Relaxed structures from a DFT study of an O vacancy holding one H in amorphous In-Ga-Zn oxide (In:Ga:Zn = 4:1:1)

They can include metastable forms and reference structures, such as a clean host or a free molecule. Learned potentials proposed many of the starting structures, and made any amorphous part.

A periodic cell (Ga12HIn48O101Zn12, net moment 1 μB), relaxed in HSE06:
174
Lattice="13.239 0 0 0 13.239 0 0 0 13.239" pbc="T T T"
O 10.707 11.078 0.327
O 10.855 5.143 0.415
O 8.381 8.132 0.367
Ga 11.958 6.542 0.486
O 5.699 8.127 0.623
O 1.683 1.923 0.708
In 0.79 3.863 0.773
O 3.305 10.033 0.771
O 3.88 13.188 0.814
O 11.659 8.28 0.875
O 6.743 11.414 0.859
O 8.798 0.064 1.057
Zn 8.572 2.01 1.051
In 5.185 4.487 1.128
O 0.37 5.943 1.069
In 3.655 7.937 1.088
In 4.706 11.359 1.266
In 13.013 0.939 1.425
In 0.076 9.466 1.482
O 6.875 2.749 1.795
O 3.612 5.813 1.807
In 7.23 7.176 1.833
O 8.718 5.453 1.946
O 4.314 2.797 2.149
O 12.559 2.908 2.12
Ga 7.702 12.265 2.165
In 2.854 1.012 2.255
In 10.748 11.631 2.297
In 10.795 4.345 2.4
O 1.474 8.261 2.365
O 1.154 13.005 2.444
O 11.467 0.234 2.618
O 9.447 2.755 2.749
O 6.115 5.533 2.831
O 12.426 10.616 2.949
Ga 5.812 1.746 2.966
O 8.922 11.162 3
O 11.68 6.101 3.071
O 1.251 4.481 3.171
In 0.689 6.465 3.203
O 4.085 8.227 3.151
Zn 3.043 3.756 3.271
In 7.719 4.163 3.289
O 4.829 11.002 3.275
O 7.263 8.518 3.449
O 6.852 0.048 3.462
O 4.435 0.592 3.662
In 4.356 6.257 3.907
In 10.771 1.605 4.031
O 2.226 2.068 4.076
In 0.187 3.055 4.249
In 2.391 8.887 4.249
In 0.288 12.416 4.195
In 5.484 9.222 4.362
O 6.656 2.526 4.525
Ga 11.233 7.15 4.485
In 8.487 9.783 4.507
Ga 5.509 12.206 4.459
O 11.268 3.65 4.556
O 12.983 7.785 4.58
O 10.404 8.816 4.652
O 3.983 4.39 4.82
O 1.21 10.462 4.841
O 12.735 1.177 4.856
O 2.334 6.815 4.878
O 8.266 5.179 5.037
In 12.438 9.733 5.046
O 9.637 0.373 5.21
Ga 3.299 0.824 5.163
O 6.664 10.828 5.206
O 5.384 7.278 5.462
O 12.037 11.703 5.511
O 1.801 13.044 5.607
In 7.85 1.203 5.671
Zn 5.4 3.41 5.694
O 3.759 9.63 5.689
O 4.37 12.584 5.92
In 9.922 4.619 6.168
O 10.762 6.598 6.2
Zn 2.821 3.541 6.299
Zn 2.616 11.182 6.279
O 4.089 2.003 6.413
O 0.884 3.145 6.363
In 7.029 6.276 6.398
O 9.155 10.604 6.368
O 7.927 8.166 6.633
Ga 2.194 6.447 6.716
In 10.427 12.237 6.665
In 0.572 1.013 6.798
O 8.807 2.746 6.787
O 0.442 5.901 7.011
In 9.918 8.657 6.956
O 6.951 13.16 7.019
Zn 4.549 8.371 7.089
O 12.08 8.996 7.102
Zn 7.215 11.069 7.126
O 6.091 4.384 7.15
O 11.408 3.888 7.501
O 3.072 5.007 7.471
Zn 12.317 7.103 7.469
Ga 13.213 4.229 7.597
In 4.955 0.47 7.672
O 12.019 0.764 7.718
O 2.823 7.765 7.811
O 1.52 11.295 7.909
O 8.7 5.336 7.965
O 5.713 9.779 8.046
In 10.43 2.162 8.072
O 5.852 6.901 8.164
O 9.632 0.191 8.266
O 1.979 1.077 8.328
In 7.534 3.575 8.479
In 13.069 10.335 8.537
O 11.078 11.097 8.495
In 4.725 5.187 8.695
In 7.155 8.422 8.749
O 6.258 1.692 8.895
O 9.273 8.407 9.028
O 7.847 11.242 9.044
O 4.22 12.442 9.096
In 7.799 0.179 9.23
O 0.461 3.862 9.315
O 11.686 6.735 9.326
Zn 1.966 2.607 9.539
In 2.041 12.566 9.517
In 11.446 13.001 9.49
O 8.94 2.438 9.597
In 9.702 6.111 9.602
O 0.441 8.817 9.818
In 4.92 10.594 9.778
In 2.436 7.754 9.883
In 9.576 10.359 9.944
O 3.612 3.541 10.006
O 6.271 4.35 10.025
O 13.161 11.958 10.145
H 1.518 6.292 10.213
O 3.21 9.582 10.29
Zn 5.346 2.559 10.448
O 11.409 1.673 10.526
O 10.66 4.458 10.563
O 4.238 6.167 10.636
Ga 12.28 7.973 10.592
In 12.663 4.768 10.844
O 6.495 8.266 10.752
O 1.405 1.409 11.005
Ga 9.972 2.834 11.088
O 10.421 12.095 11.06
In 6.361 6.219 11.238
O 11.123 9.26 11.21
O 7.596 0.104 11.297
O 8.497 6.115 11.257
Ga 3.481 4.681 11.469
O 2.536 12.126 11.486
Ga 12.941 1.657 11.625
O 4.744 1.248 11.674
O 5.505 10.98 11.722
Zn 5.769 12.896 11.759
O 12.673 6.652 11.887
O 8.563 10.282 11.888
In 12.264 11.505 12.057
In 2.429 10.153 12.156
In 2.867 0.742 12.378
O 12.778 3.324 12.367
O 1.909 4.725 12.353
O 2.506 7.984 12.52
In 8.882 12.264 12.497
In 6.762 9.384 12.558
O 9.123 3.005 12.694
Zn 1.372 6.557 12.676
O 12.568 0.261 12.788
O 0.454 10.33 12.93
In 10.029 9.132 13.039
In 8.8 5.097 13.06
O 6.628 5.361 13.135

A periodic cell (Ga12HIn48O101Zn12, charge -1), relaxed in r2SCAN:
174
Lattice="13.239 0 0 0 13.239 0 0 0 13.239" pbc="T T T"
O 8.364 8.065 0.325
O 10.678 11.062 0.333
O 10.87 5.154 0.413
Ga 11.958 6.565 0.493
O 1.7 1.931 0.69
O 5.639 8.252 0.669
In 0.773 3.863 0.786
O 3.221 10.074 0.777
O 6.81 11.526 0.829
O 3.934 13.187 0.791
In 4.951 4.532 0.878
O 11.64 8.294 0.922
Zn 8.62 1.992 1.046
O 0.378 5.956 1.068
In 3.58 7.987 1.108
O 8.914 0.045 1.153
In 4.747 11.318 1.183
In 13.019 0.936 1.397
In 0.073 9.498 1.497
O 6.908 2.646 1.752
O 3.475 5.891 1.806
In 7.149 7.114 1.772
O 8.739 5.421 1.975
O 4.311 2.802 2.137
O 12.544 2.89 2.145
In 2.876 0.997 2.235
Ga 7.719 12.289 2.23
O 1.486 8.272 2.342
In 10.704 11.652 2.298
In 10.756 4.36 2.414
O 1.177 12.99 2.408
O 11.555 0.194 2.69
O 6.015 5.476 2.731
O 9.45 2.723 2.76
Ga 5.795 1.756 2.934
O 12.406 10.639 2.962
O 8.899 11.117 3.034
O 1.271 4.452 3.135
O 11.714 6.101 3.065
In 7.64 4.14 3.235
In 0.73 6.455 3.192
O 4.066 8.244 3.165
O 4.913 11 3.215
Zn 3.061 3.724 3.283
O 7.251 8.459 3.425
O 6.901 0.059 3.556
O 4.454 0.57 3.649
In 4.333 6.242 3.874
In 10.775 1.61 4.04
O 2.23 2.051 4.071
In 0.249 12.447 4.161
In 0.189 3.059 4.257
In 2.369 8.882 4.273
In 5.485 9.208 4.351
O 6.619 2.55 4.502
Ga 11.264 7.153 4.478
In 8.466 9.711 4.539
Ga 5.518 12.193 4.459
O 11.26 3.676 4.566
O 13.017 7.803 4.569
O 10.423 8.817 4.656
O 3.96 4.387 4.843
O 1.212 10.485 4.83
O 12.729 1.19 4.89
O 2.329 6.793 4.878
O 8.221 5.158 5.007
In 12.441 9.754 5.047
O 9.634 0.349 5.199
Ga 3.304 0.815 5.151
O 6.656 10.806 5.225
O 5.356 7.26 5.46
O 12.053 11.721 5.549
In 7.824 1.183 5.62
O 1.8 13.038 5.582
Zn 5.399 3.422 5.7
O 3.756 9.641 5.695
O 4.363 12.567 5.915
In 9.902 4.617 6.14
O 10.777 6.598 6.191
Zn 2.817 3.52 6.317
Zn 2.621 11.202 6.263
O 4.1 1.999 6.399
O 0.887 3.134 6.367
In 7.005 6.253 6.389
O 9.14 10.594 6.399
O 7.942 8.151 6.579
Ga 2.201 6.427 6.726
In 10.414 12.239 6.675
In 0.589 0.99 6.817
O 8.794 2.73 6.775
O 0.44 5.877 6.977
In 9.943 8.645 6.972
O 6.943 13.157 7.023
Zn 4.535 8.37 7.088
O 12.117 9.005 7.098
Zn 7.197 11.079 7.136
O 6.062 4.371 7.18
Zn 12.354 7.11 7.441
O 11.396 3.912 7.506
O 3.046 4.977 7.501
Ga 13.208 4.216 7.607
In 4.945 0.477 7.682
O 12.015 0.754 7.718
O 2.827 7.751 7.819
O 8.707 5.345 7.948
O 1.518 11.342 7.885
O 5.719 9.769 8.013
In 10.431 2.172 8.078
O 5.841 6.884 8.172
O 9.612 0.197 8.29
O 2.065 1.087 8.306
In 7.537 3.58 8.488
In 13.087 10.341 8.544
O 11.063 11.087 8.502
In 7.165 8.401 8.715
In 4.684 5.169 8.756
O 6.263 1.71 8.916
O 9.266 8.424 9.027
O 7.775 11.25 9.083
O 4.256 12.43 9.121
In 7.779 0.19 9.265
O 0.477 3.788 9.3
O 11.696 6.842 9.275
Zn 2.033 2.621 9.53
In 2.066 12.576 9.521
In 11.431 12.999 9.499
O 8.982 2.51 9.629
In 9.784 6.063 9.587
In 4.991 10.578 9.795
In 2.502 7.703 9.941
O 0.494 8.882 9.889
In 9.552 10.369 9.946
O 3.625 3.563 10.082
O 6.283 4.353 10.062
H 1.414 6.31 10.079
O 13.165 11.964 10.14
O 3.248 9.585 10.259
O 11.427 1.669 10.512
Zn 5.354 2.583 10.477
O 10.825 4.492 10.59
Ga 12.312 8.003 10.594
O 4.201 6.171 10.664
O 6.464 8.299 10.725
In 12.88 4.736 10.944
O 1.417 1.396 10.972
Ga 10.061 2.894 11.109
O 10.378 12.104 11.067
O 8.514 6.085 11.2
In 6.362 6.235 11.226
O 11.146 9.303 11.224
O 7.592 0.117 11.348
O 2.542 12.132 11.492
Ga 12.952 1.606 11.612
O 4.757 1.243 11.656
Ga 3.544 4.633 11.673
O 5.472 10.984 11.794
Zn 5.768 12.899 11.808
O 12.671 6.696 11.904
O 8.552 10.264 11.89
In 12.224 11.443 12.03
In 2.406 10.151 12.11
O 1.71 4.738 12.181
In 2.879 0.756 12.374
O 12.716 3.224 12.439
O 2.518 7.98 12.446
In 6.762 9.365 12.549
In 8.854 12.247 12.559
O 9.159 3.024 12.701
Zn 1.374 6.581 12.7
O 12.572 0.205 12.774
O 0.439 10.297 12.91
In 10.017 9.105 13.045
In 8.811 5.133 13.058
O 6.675 5.546 13.204

A periodic cell (Ga12HIn48O101Zn12, charge -1), relaxed in HSE06:
174
Lattice="13.239 0 0 0 13.239 0 0 0 13.239" pbc="T T T"
O 8.377 8.064 0.308
O 10.705 11.062 0.323
O 10.866 5.16 0.428
Ga 11.969 6.557 0.461
O 1.674 1.957 0.715
O 5.67 8.262 0.671
In 0.759 3.863 0.789
O 3.255 10.071 0.77
O 6.633 11.902 0.785
O 3.794 13.168 0.814
In 4.931 4.559 0.872
O 11.645 8.282 0.887
Zn 8.64 2.009 1.045
O 8.967 0.056 1.139
O 0.378 5.948 1.06
In 3.615 7.995 1.112
In 4.677 11.369 1.266
In 13.02 0.946 1.428
In 0.046 9.493 1.498
O 6.924 2.624 1.782
O 3.495 5.914 1.824
In 7.168 7.129 1.767
O 8.737 5.425 1.976
O 4.309 2.843 2.147
In 2.846 1.054 2.244
O 12.543 2.901 2.163
Ga 7.695 12.397 2.195
In 10.686 11.678 2.279
In 10.762 4.372 2.422
O 1.454 8.288 2.366
O 1.163 13.028 2.458
O 11.535 0.206 2.689
O 6.027 5.502 2.725
O 9.465 2.745 2.76
O 12.366 10.636 2.942
O 8.842 11.135 2.927
Ga 5.771 1.792 2.954
O 11.701 6.105 3.074
In 7.633 4.155 3.229
O 1.252 4.482 3.168
In 0.703 6.473 3.192
O 4.056 8.263 3.169
O 4.958 11.003 3.242
Zn 3.048 3.759 3.296
O 7.257 8.479 3.415
O 6.917 0.075 3.611
O 4.448 0.585 3.621
In 4.338 6.259 3.868
In 10.782 1.624 4.036
O 2.236 2.078 4.093
In 0.249 12.451 4.186
In 0.178 3.08 4.263
In 2.362 8.88 4.282
In 5.49 9.2 4.356
O 6.614 2.57 4.508
Ga 11.236 7.166 4.471
In 8.471 9.765 4.478
Ga 5.557 12.192 4.486
O 11.255 3.677 4.574
O 12.985 7.806 4.574
O 10.393 8.825 4.629
O 3.966 4.414 4.846
O 1.192 10.479 4.817
O 12.734 1.208 4.881
O 2.32 6.809 4.888
O 8.204 5.147 5.017
In 12.416 9.758 5.026
Ga 3.307 0.812 5.14
O 9.651 0.378 5.208
O 6.663 10.78 5.235
O 5.363 7.265 5.441
O 12.031 11.721 5.525
In 7.829 1.189 5.589
O 1.795 13.053 5.599
Zn 5.385 3.424 5.709
O 3.753 9.642 5.689
O 4.367 12.577 5.888
In 9.889 4.621 6.141
O 10.745 6.602 6.172
Zn 2.811 3.523 6.309
Zn 2.6 11.196 6.259
O 4.09 1.987 6.407
O 0.872 3.156 6.368
In 6.987 6.244 6.383
O 9.142 10.599 6.355
O 7.922 8.118 6.614
Ga 2.2 6.424 6.73
In 10.407 12.241 6.67
In 0.571 1.024 6.801
O 8.784 2.729 6.762
O 0.44 5.894 7.014
In 9.903 8.653 6.958
O 6.942 13.158 6.959
Zn 4.541 8.38 7.093
O 12.068 9.014 7.071
Zn 7.219 11.074 7.144
O 6.068 4.355 7.191
Zn 12.319 7.118 7.415
O 11.39 3.907 7.497
O 3.054 4.976 7.502
In 4.988 0.462 7.646
Ga 13.197 4.23 7.618
O 12.005 0.772 7.708
O 2.827 7.754 7.807
O 1.495 11.292 7.882
In 10.415 2.166 8.035
O 8.714 5.313 7.963
O 5.817 6.865 8.146
O 5.729 9.768 8.068
O 9.616 0.202 8.286
O 1.966 1.082 8.335
In 7.539 3.557 8.485
In 13.053 10.327 8.525
O 11.064 11.107 8.487
In 7.148 8.36 8.718
In 4.689 5.141 8.759
O 6.291 1.659 8.918
O 9.238 8.486 9.009
O 4.191 12.426 9.02
O 7.812 11.296 9.073
O 11.64 6.857 9.25
In 7.808 0.188 9.302
O 0.489 3.819 9.306
In 2.035 12.553 9.481
In 11.445 13.007 9.481
O 9.014 2.516 9.611
Zn 2.011 2.607 9.558
In 9.8 5.987 9.592
O 0.457 8.862 9.846
In 4.945 10.648 9.787
In 2.496 7.721 9.899
In 9.551 10.374 9.945
O 6.28 4.295 10.048
O 3.64 3.497 10.112
H 1.455 6.334 10.128
O 13.162 11.965 10.129
O 3.269 9.557 10.288
Zn 5.356 2.493 10.497
O 11.441 1.627 10.56
O 10.868 4.455 10.582
Ga 12.287 7.984 10.572
O 4.218 6.12 10.652
O 6.529 8.163 10.721
O 1.43 1.397 11.028
In 12.899 4.696 10.973
O 10.436 12.07 11.05
Ga 10.082 2.873 11.104
O 8.536 5.997 11.196
In 6.383 6.132 11.221
O 11.131 9.277 11.221
O 7.698 0.136 11.379
O 2.55 12.095 11.437
O 4.836 1.143 11.717
Ga 12.962 1.579 11.658
Ga 3.546 4.61 11.668
O 5.556 10.937 11.739
O 12.674 6.673 11.876
O 8.55 10.29 11.923
In 12.269 11.444 12.024
In 2.42 10.137 12.124
Zn 5.951 12.855 12.08
O 1.706 4.725 12.17
In 2.918 0.704 12.337
O 12.715 3.207 12.46
O 2.526 7.984 12.503
In 6.762 9.287 12.462
In 8.973 12.266 12.546
O 9.177 3.023 12.691
Zn 1.386 6.571 12.676
O 12.589 0.183 12.817
O 0.454 10.294 12.922
In 10.02 9.113 13.037
In 8.818 5.113 13.072
O 6.687 5.519 13.204

A periodic cell (Ga12HIn48O101Zn12, charge +1), relaxed in r2SCAN:
174
Lattice="13.239 0 0 0 13.239 0 0 0 13.239" pbc="T T T"
O 6.937 5.433 0.235
O 8.384 8.153 0.436
O 10.714 11 0.356
O 11.026 5.008 0.48
Ga 12.03 6.481 0.541
O 5.681 7.997 0.566
O 1.66 1.952 0.749
O 3.348 9.993 0.769
O 6.87 11.505 0.849
O 3.94 13.198 0.785
O 11.692 8.216 0.855
In 0.605 3.791 1.001
O 0.514 5.893 0.995
Zn 8.616 1.924 1.141
In 5.224 4.478 1.112
In 3.637 7.881 1.052
In 4.792 11.346 1.155
O 8.946 13.229 1.204
In 13.025 0.816 1.454
In 0.052 9.473 1.506
O 6.902 2.689 1.792
O 3.566 5.755 1.849
In 7.263 7.066 1.829
O 4.321 2.779 2.113
O 8.904 5.373 2.092
O 12.454 2.754 2.22
In 2.88 0.972 2.255
O 1.485 8.231 2.301
In 10.687 11.576 2.326
Ga 7.731 12.255 2.288
O 1.214 12.919 2.44
In 10.77 4.325 2.551
O 11.595 0.08 2.78
O 9.444 2.652 2.852
O 6.13 5.48 2.888
Ga 5.804 1.743 2.97
O 12.389 10.567 3.001
O 1.188 4.409 3.129
O 11.783 6.102 3.056
O 4.086 8.225 3.098
O 8.9 11.109 3.127
Zn 3.036 3.754 3.196
In 0.752 6.453 3.224
O 4.965 11.024 3.188
In 7.728 4.107 3.329
O 7.283 8.453 3.433
O 6.906 0.066 3.582
O 4.452 0.573 3.666
In 4.351 6.237 3.882
In 10.795 1.545 4.08
O 2.224 2.056 4.068
In 2.402 8.906 4.197
In 0.239 12.389 4.189
In 0.198 2.998 4.333
In 5.503 9.219 4.282
O 6.632 2.535 4.531
Ga 11.283 7.123 4.508
Ga 5.518 12.186 4.49
O 11.288 3.646 4.633
O 13.025 7.776 4.62
In 8.465 9.685 4.605
O 10.426 8.783 4.708
O 3.941 4.36 4.777
O 2.323 6.797 4.796
O 1.211 10.452 4.832
O 12.73 1.133 4.945
O 8.287 5.168 5.056
In 12.446 9.708 5.105
Ga 3.296 0.812 5.166
O 9.65 0.332 5.28
O 6.651 10.803 5.255
O 5.36 7.294 5.407
In 7.822 1.155 5.643
O 3.786 9.673 5.62
O 1.809 13.006 5.588
Zn 5.367 3.417 5.671
O 12.097 11.669 5.657
O 4.376 12.586 5.942
In 9.913 4.601 6.229
O 10.777 6.565 6.222
Zn 2.797 3.54 6.26
In 7 6.279 6.327
Zn 2.612 11.173 6.258
O 4.068 2.016 6.408
O 0.885 3.078 6.421
O 9.123 10.567 6.471
Ga 2.125 6.47 6.637
O 7.926 8.151 6.604
In 10.414 12.194 6.723
O 8.78 2.723 6.804
In 0.583 0.905 6.854
O 0.393 5.865 6.956
Zn 4.533 8.398 7.009
In 9.915 8.609 7.01
O 6.065 4.397 7.116
O 6.944 13.174 7.089
O 12.077 8.941 7.182
Zn 7.174 11.068 7.176
O 3.021 5.049 7.366
Zn 12.296 7.048 7.52
O 11.392 3.873 7.607
Ga 13.208 4.199 7.606
O 2.683 7.908 7.619
In 4.932 0.526 7.7
O 12.024 0.737 7.797
O 1.523 11.274 7.905
O 8.664 5.339 8.002
O 5.747 6.95 8.038
In 10.395 2.109 8.073
O 5.701 9.755 8.063
O 9.618 0.137 8.346
O 2.038 1.01 8.345
In 7.482 3.578 8.482
In 4.673 5.233 8.596
In 13.064 10.311 8.553
O 11.05 11.054 8.559
In 7.087 8.327 8.787
O 6.212 1.776 8.942
O 9.21 8.371 9.085
O 7.696 11.261 9.149
O 4.292 12.508 9.185
In 7.755 0.237 9.29
O 0.52 3.96 9.339
O 11.663 6.636 9.39
Zn 1.956 2.574 9.489
O 8.88 2.382 9.624
In 2.106 12.483 9.553
In 11.44 12.981 9.565
In 9.603 6.116 9.674
In 2.534 8.03 9.694
O 0.494 8.656 9.774
In 5.092 10.69 9.815
O 3.548 3.582 9.937
O 6.206 4.479 10.006
In 9.514 10.378 9.951
O 3.591 6.33 10.11
O 3.204 9.862 10.227
O 13.169 11.877 10.168
Zn 5.274 2.695 10.488
O 11.428 1.707 10.573
Ga 12.282 7.929 10.611
O 10.503 4.423 10.689
In 12.496 4.741 10.771
O 6.377 8.085 10.798
O 1.409 1.435 10.994
Ga 9.898 2.728 11.127
O 10.37 12.089 11.126
Ga 3.257 4.9 11.212
O 11.168 9.252 11.199
O 7.583 0.123 11.382
O 8.507 6.138 11.399
In 6.34 6.069 11.532
O 2.508 12.186 11.568
O 4.747 1.339 11.692
Ga 12.971 1.687 11.663
O 5.512 10.999 11.841
Zn 5.743 12.973 11.818
H 1.817 4.974 11.944
O 12.74 6.601 11.875
O 8.547 10.206 11.875
In 12.234 11.466 12.079
In 2.451 10.198 12.177
O 13.01 3.414 12.335
In 2.874 0.815 12.388
O 4.65 4.886 12.356
O 2.542 7.962 12.372
Zn 1.387 6.574 12.626
In 6.768 9.272 12.552
In 8.784 12.19 12.6
O 12.556 0.264 12.787
O 9.163 2.908 12.782
O 0.462 10.303 12.936
In 10.046 9.066 13.026
In 8.979 5.022 13.132

A periodic cell (Ga12HIn48O101Zn12, charge +1), relaxed in HSE06:
174
Lattice="13.239 0 0 0 13.239 0 0 0 13.239" pbc="T T T"
O 6.941 5.455 0.242
O 10.75 11.024 0.339
O 8.419 8.118 0.384
O 11.017 5.043 0.496
Ga 12.047 6.494 0.502
O 5.723 8.097 0.631
O 1.601 1.997 0.802
O 11.703 8.221 0.835
O 3.339 10.002 0.769
O 6.622 11.988 0.788
O 3.753 13.17 0.81
In 0.567 3.806 1.022
O 0.502 5.894 1.01
Zn 8.629 1.966 1.129
In 5.221 4.522 1.121
In 3.685 7.905 1.068
O 8.995 0.019 1.168
In 4.684 11.391 1.248
In 13.017 0.843 1.491
In 0.037 9.483 1.516
O 6.902 2.689 1.809
In 7.278 7.103 1.821
O 3.594 5.797 1.85
O 4.316 2.83 2.114
O 8.9 5.381 2.105
O 12.423 2.783 2.244
Ga 7.69 12.392 2.22
In 2.831 1.044 2.26
In 10.664 11.617 2.302
O 1.438 8.253 2.353
O 1.187 12.964 2.495
In 10.761 4.348 2.565
O 11.559 0.108 2.773
O 9.441 2.679 2.854
O 6.142 5.514 2.88
Ga 5.776 1.786 2.982
O 12.34 10.576 2.984
O 8.817 11.12 2.955
O 11.766 6.107 3.088
O 4.072 8.243 3.118
Zn 3.022 3.789 3.208
O 1.168 4.436 3.152
In 0.715 6.474 3.245
O 5.018 11.015 3.213
In 7.717 4.127 3.33
O 7.3 8.469 3.44
O 6.918 0.09 3.63
O 4.437 0.591 3.619
In 4.357 6.253 3.878
In 10.788 1.567 4.078
O 2.228 2.09 4.104
In 2.391 8.897 4.222
In 0.237 12.395 4.216
In 0.176 3.024 4.335
In 5.512 9.205 4.297
O 6.625 2.555 4.536
Ga 11.251 7.137 4.516
In 8.48 9.766 4.519
Ga 5.566 12.182 4.503
O 11.269 3.65 4.64
O 12.99 7.78 4.653
O 10.393 8.793 4.684
O 3.956 4.383 4.774
O 2.308 6.796 4.797
O 1.188 10.447 4.82
O 12.73 1.152 4.928
Ga 3.305 0.801 5.149
O 8.259 5.159 5.075
In 12.418 9.717 5.086
O 9.656 0.349 5.276
O 6.668 10.778 5.259
O 5.368 7.293 5.401
In 7.827 1.164 5.62
O 3.784 9.672 5.62
O 12.071 11.672 5.633
O 1.808 13.019 5.612
Zn 5.357 3.418 5.687
O 4.395 12.595 5.899
Zn 2.789 3.518 6.23
In 9.89 4.605 6.234
O 10.737 6.575 6.22
In 6.978 6.266 6.342
Zn 2.589 11.162 6.251
O 4.067 1.994 6.412
O 0.863 3.101 6.412
O 9.134 10.566 6.41
Ga 2.127 6.44 6.631
O 7.895 8.113 6.683
In 10.403 12.198 6.719
In 0.562 0.95 6.83
O 8.768 2.72 6.796
O 0.394 5.873 6.988
Zn 4.543 8.405 7.017
In 9.87 8.613 6.991
O 6.96 13.165 7.041
O 6.064 4.384 7.137
O 12.027 8.95 7.164
Zn 7.201 11.044 7.183
O 3.023 5.017 7.356
Zn 12.274 7.058 7.493
O 11.382 3.868 7.582
Ga 13.193 4.207 7.612
O 2.69 7.885 7.59
In 4.982 0.495 7.659
O 12.014 0.763 7.78
O 1.512 11.193 7.903
In 10.381 2.115 8.048
O 8.663 5.309 8.021
O 5.71 6.93 8.045
O 5.723 9.751 8.119
O 9.632 0.148 8.337
O 1.925 1.002 8.378
In 7.48 3.556 8.487
In 13.034 10.291 8.538
O 11.053 11.069 8.542
In 4.658 5.207 8.601
In 7.078 8.286 8.79
O 6.24 1.716 8.938
O 9.204 8.379 9.088
O 7.778 11.282 9.123
O 4.218 12.464 9.055
In 7.787 0.216 9.306
O 0.511 3.952 9.338
O 11.659 6.639 9.378
Zn 1.93 2.559 9.524
In 2.072 12.454 9.493
In 11.464 12.994 9.537
O 8.904 2.392 9.613
In 2.514 8.002 9.635
In 9.631 6.085 9.662
O 0.486 8.647 9.755
In 5.039 10.73 9.818
O 3.558 3.509 9.985
O 6.179 4.416 9.991
In 9.538 10.36 9.952
O 3.49 6.269 10.077
O 13.175 11.88 10.142
O 3.239 9.764 10.261
Zn 5.27 2.571 10.495
O 11.442 1.669 10.622
O 10.56 4.399 10.636
Ga 12.283 7.911 10.599
In 12.528 4.729 10.786
O 6.427 7.952 10.791
O 1.436 1.449 11.073
Ga 9.922 2.737 11.117
O 10.463 12.05 11.097
Ga 3.275 4.857 11.222
O 11.156 9.211 11.192
O 7.717 0.133 11.391
O 8.531 6.027 11.373
In 6.391 5.957 11.5
O 2.514 12.118 11.486
O 4.847 1.198 11.74
Ga 12.984 1.682 11.711
O 5.606 10.917 11.787
O 12.776 6.589 11.86
O 8.566 10.246 11.913
H 1.841 4.918 11.992
In 12.308 11.491 12.074
Zn 5.976 12.903 12.127
In 2.457 10.151 12.172
In 2.933 0.722 12.325
O 12.992 3.417 12.355
O 4.669 4.889 12.358
O 2.564 7.943 12.459
In 6.786 9.196 12.455
In 8.962 12.235 12.561
Zn 1.427 6.537 12.652
O 12.579 0.257 12.83
O 9.178 2.939 12.767
O 0.477 10.294 12.945
In 10.064 9.09 13.026
In 8.982 5.033 13.161
